Orthorhombic Y4SeSTe4 from first principles

This crystal was built from Y2SeTe2 (P-6m2; itself a randomly generated crystal) by replacing 50% of the Se by S in an ordered pattern.

We optimised the atoms and lattice with plane-wave LDA in our DFT code, keeping the symmetry. We then ran the hybrid HSE06@PBE (GPAW) on the result. For comparison we relaxed it with the machine-learned potential PET-OMat-S and optB86b-vdW (VASP).

Computing times, on virtual CPUs of a shared Intel Xeon (Granite Rapids) server
Method | k-points | One run
LDA (our DFT code) | 5×5×5 | 4.7 min on 1 CPU
optB86b-vdW (VASP) | 5×5×5 | not given
HSE06@PBE (GPAW) | 3×3×3 | not given
PET-OMat-S | n/a | under 1 s on 1 CPU
One run is the wall time to compute the 10-atom cell from scratch, at fixed geometry with those k-points, plus any analysis of its bands, orbitals and charges, which differs between methods.

Spin-orbit coupling is left out of the properties listed below, though the crystal holds Te. The formation energy's elemental references include the S8 molecule. In LDA, the conduction edge lies off the points of symmetry and was only roughly located, which at times puts the electron mass 10% or more off.

The crystal is orthorhombic, Imm2 (No. 44), with a = 4.440 Å, b = 19.179 Å, c = 7.698 Å. Its sites are S 2a (0, 0, 0.998); Se 2b (0, 1/2, 0.003); Y 4d (0, 0.2493, 0.667), 2b (0, 1/2, 0.342), 2a (0, 0, 0.324); Te 4d (0, 0.3419, 0.335), 4d (0, 0.1584, 0.331).

Property | Method and value
Band gap (eV) | LDA gives 0.46, HSE06@PBE gives 1.38, optB86b-vdW gives 0.62
Formation energy (eV/atom) | LDA gives −1.426, PET-OMat-S gives −1.453
Volume per atom (Å³) | LDA gives 32.78, PET-OMat-S gives 35.15, optB86b-vdW gives 34.31
Bulk modulus (GPa) | PET-OMat-S gives 45
Harmonic-mean electron mass (m_e) | LDA gives 0.904
Harmonic-mean hole mass (m_e) | LDA gives 0.21

In LDA the gap is indirect; the valence edge is mainly Te p; the conduction edge is mainly Y d.

At 0 K, LDA finds a vibration that is very soft or unstable.